Relaxed surfaces of Pt2Se2GeAs (P21)

Miller indices refer to the conventional cell with roughly a = 6.1 Å, b = 6.1 Å, c = 6.1 Å, beta = 90.2°. A slab's termination, or an adsorbate's site, needn't be the most stable one. Unless it was free, the lattice is the bulk crystal's, which may come from another functional.

A (001) slab with H added as an adsorbate (4 As, 4 Ge, 1 H, 8 Pt and 8 Se atoms), relaxed in RPBE with the first 16 atoms held:
25
Lattice="6.1697 0 0 0 6.1785 0 0 0 25.0159" pbc="T T F"
Se 3.957 0.737 5.919
Se 0.855 2.304 5.871
Pt 0.098 6.167 6.748
Pt 3.16 3.059 6.756
As 2.423 5.434 7.248
Ge 5.522 3.792 7.251
As 5.355 0.748 8.955
Ge 2.227 2.337 8.984
Pt 3.016 0.041 9.628
Pt 6.082 3.042 9.645
Se 3.708 3.799 10.388
Se 0.616 5.469 10.437
Se 3.701 0.709 12.079
Se 0.623 2.38 12.128
Pt 2.997 3.137 12.87
Pt 6.1 6.138 12.888
Ge 5.306 3.843 13.53
As 2.284 5.434 13.556
As 5.462 0.761 15.241
Ge 2.367 2.432 15.27
Pt 3.098 0.067 15.824
Pt 0 3.135 15.769
Se 0.764 5.462 16.633
Se 3.865 3.869 16.655
H 3.442 0.642 17.274

A (001) slab with S added as an adsorbate (4 As, 4 Ge, 8 Pt, 1 S and 8 Se atoms), relaxed in RPBE with the first 16 atoms held:
25
Lattice="6.1697 0 0 0 6.1785 0 0 0 25.0159" pbc="T T F"
Se 3.957 0.737 5.919
Se 0.855 2.304 5.871
Pt 0.098 6.167 6.748
Pt 3.16 3.059 6.756
As 2.423 5.434 7.248
Ge 5.522 3.792 7.251
As 5.355 0.748 8.955
Ge 2.227 2.337 8.984
Pt 3.016 0.041 9.628
Pt 6.082 3.042 9.645
Se 3.708 3.799 10.388
Se 0.616 5.469 10.437
Se 3.701 0.709 12.079
Se 0.623 2.38 12.128
Pt 2.997 3.137 12.87
Pt 6.1 6.138 12.888
Ge 5.319 3.826 13.57
As 2.267 5.437 13.562
As 5.365 0.648 15.217
Ge 2.244 2.48 15.184
Pt 2.927 0.091 15.777
Pt 6.069 3.002 15.83
Se 0.629 5.326 16.644
Se 3.819 3.234 17.071
S 3.313 1.165 17.862

A (001) slab with S added as an adsorbate (4 As, 4 Ge, 8 Pt, 1 S and 8 Se atoms), relaxed in RPBE with the first 16 atoms held:
25
Lattice="6.1697 0 0 0 6.1785 0 0 0 25.0159" pbc="T T F"
Se 3.957 0.737 5.919
Se 0.855 2.304 5.871
Pt 0.098 6.167 6.748
Pt 3.16 3.059 6.756
As 2.423 5.434 7.248
Ge 5.522 3.792 7.251
As 5.355 0.748 8.955
Ge 2.227 2.337 8.984
Pt 3.016 0.041 9.628
Pt 6.082 3.042 9.645
Se 3.708 3.799 10.388
Se 0.616 5.469 10.437
Se 3.701 0.709 12.079
Se 0.623 2.38 12.128
Pt 2.997 3.137 12.87
Pt 6.1 6.138 12.888
Ge 5.309 3.871 13.529
As 2.237 5.437 13.562
Ge 2.339 2.432 15.233
As 5.416 0.814 15.493
Pt 3.036 0.026 15.743
Pt 6.158 3.193 15.772
Se 3.805 3.875 16.655
Se 0.804 5.419 16.677
S 4.269 0.955 17.6

A (001) slab (4 As, 4 Ge, 8 Pt and 8 Se atoms), relaxed in RPBE with the first 16 atoms held:
24
Lattice="6.1697 0 0 0 6.1785 0 0 0 25.0159" pbc="T T F"
Se 3.957 0.737 5.919
Se 0.855 2.304 5.871
Pt 0.098 6.167 6.748
Pt 3.16 3.059 6.756
As 2.423 5.434 7.248
Ge 5.522 3.792 7.251
As 5.355 0.748 8.955
Ge 2.227 2.337 8.984
Pt 3.016 0.041 9.628
Pt 6.082 3.042 9.645
Se 3.708 3.799 10.388
Se 0.616 5.469 10.437
Se 3.701 0.709 12.079
Se 0.623 2.38 12.128
Pt 2.997 3.137 12.87
Pt 6.1 6.138 12.888
Ge 5.312 3.842 13.534
As 2.27 5.432 13.563
As 5.512 0.747 15.265
Ge 2.44 2.388 15.263
Pt 3.184 0.014 15.766
Pt 0.079 3.122 15.76
Se 3.943 3.877 16.643
Se 0.873 5.444 16.596
